Relaxed point defects in HfAl4C4 (P-3m1)

Each is one defect in a periodic cell, named by the atoms that it adds and removes. Nearby atoms may have rearranged, and its site needn't be the most stable one. Unless it was free, the lattice is the bulk crystal's, which may come from another functional.

One interstitial N atom (Al32C32Hf8N, net moment 1.1 μB), relaxed in r2SCAN with the lattice free:
73
Lattice="6.6594 0 0 -9.9891 -5.8258 0.0226 -19.9782 -11.5662 -21.9136" pbc="T T T"
Hf -23.313 -15.454 -20.574
Hf -19.985 -15.454 -20.574
Hf -18.319 -12.542 -20.587
Hf -14.99 -12.542 -20.585
C -19.984 -13.503 -19.214
C -16.655 -13.503 -19.214
C -14.99 -10.593 -19.224
C -11.66 -10.59 -19.225
Al -21.649 -14.466 -18.297
Al -18.319 -14.469 -18.305
Al -16.658 -11.556 -18.315
Al -13.322 -11.556 -18.315
C -21.649 -14.461 -16.36
C -18.319 -14.472 -16.377
C -16.661 -11.548 -16.38
C -13.319 -11.548 -16.38
Al -19.984 -13.485 -16.053
Al -16.655 -13.485 -16.053
Al -14.99 -10.577 -16.087
Al -11.66 -10.558 -16.081
Al -16.66 -11.534 -14.252
Al -13.32 -11.534 -14.252
Al -8.33 -8.647 -14.273
Al -11.66 -8.628 -14.185
C -14.99 -10.573 -13.898
C -9.972 -7.641 -13.932
C -6.689 -7.641 -13.932
C -11.66 -10.563 -13.823
Al -14.99 -10.58 -11.992
Al -9.938 -7.597 -12.018
Al -6.723 -7.597 -12.018
Al -18.319 -10.805 -11.912
C -11.66 -8.231 -11.259
C -10.004 -5.796 -10.976
C -6.656 -5.796 -10.976
C -14.99 -8.727 -10.934
N -11.66 -9.432 -10.556
Al -5.001 -6.629 -10.001
Al -16.603 -9.847 -9.875
Al -13.377 -9.847 -9.875
Al -8.33 -6.859 -9.91
C -11.66 -6.848 -8.08
C -16.637 -9.764 -7.971
C -13.342 -9.764 -7.971
C -8.33 -6.839 -8.006
Al -11.66 -8.78 -7.683
Al -14.99 -8.767 -7.63
Al -10 -5.875 -7.649
Al -6.66 -5.875 -7.649
Al -11.66 -6.848 -5.81
Al -8.33 -6.835 -5.813
Al -6.661 -3.925 -5.846
Al -3.34 -3.925 -5.846
C -10 -5.861 -5.521
C -6.661 -5.861 -5.521
C -5.001 -2.938 -5.522
C -1.671 -2.949 -5.54
Al -9.997 -5.853 -3.585
Al -6.663 -5.853 -3.585
Al -5.001 -2.941 -3.594
Al -1.671 -2.945 -3.602
C -11.66 -6.821 -2.678
C -8.33 -6.817 -2.676
C -6.666 -3.907 -2.687
C -3.335 -3.907 -2.687
Hf -8.33 -4.869 -1.315
Hf -5.001 -4.868 -1.313
Hf -3.335 -1.956 -1.326
Hf -0.007 -1.956 -1.326
C -5.001 -2.922 0.006
C -1.671 -2.922 0.007
C -0.006 -0.009 -0.005
C 3.324 -0.009 -0.005
